Relaxed crystal structures

ZrTiInN (P63mc), relaxed in r2SCAN:
{"group": "P6_3mc", "cell": {"a": 3.171, "c": 14.583}, "sites": [["Zr", "2b", "1/3", "2/3", 0.0893], ["Ti", "2b", "1/3", "2/3", 0.4252], ["In", "2b", "1/3", "2/3", 0.7631], ["N", "2a", 0, 0, -0.0043]]}

Zr2InN (R-3m), relaxed in r2SCAN:
{"group": "R-3m", "cell": {"a": 3.283, "c": 22.471}, "sites": [["In", "3a", 0, 0, 0], ["Zr", "6c", 0, 0, 0.2226], ["N", "3b", 0, 0, 0.5]]}
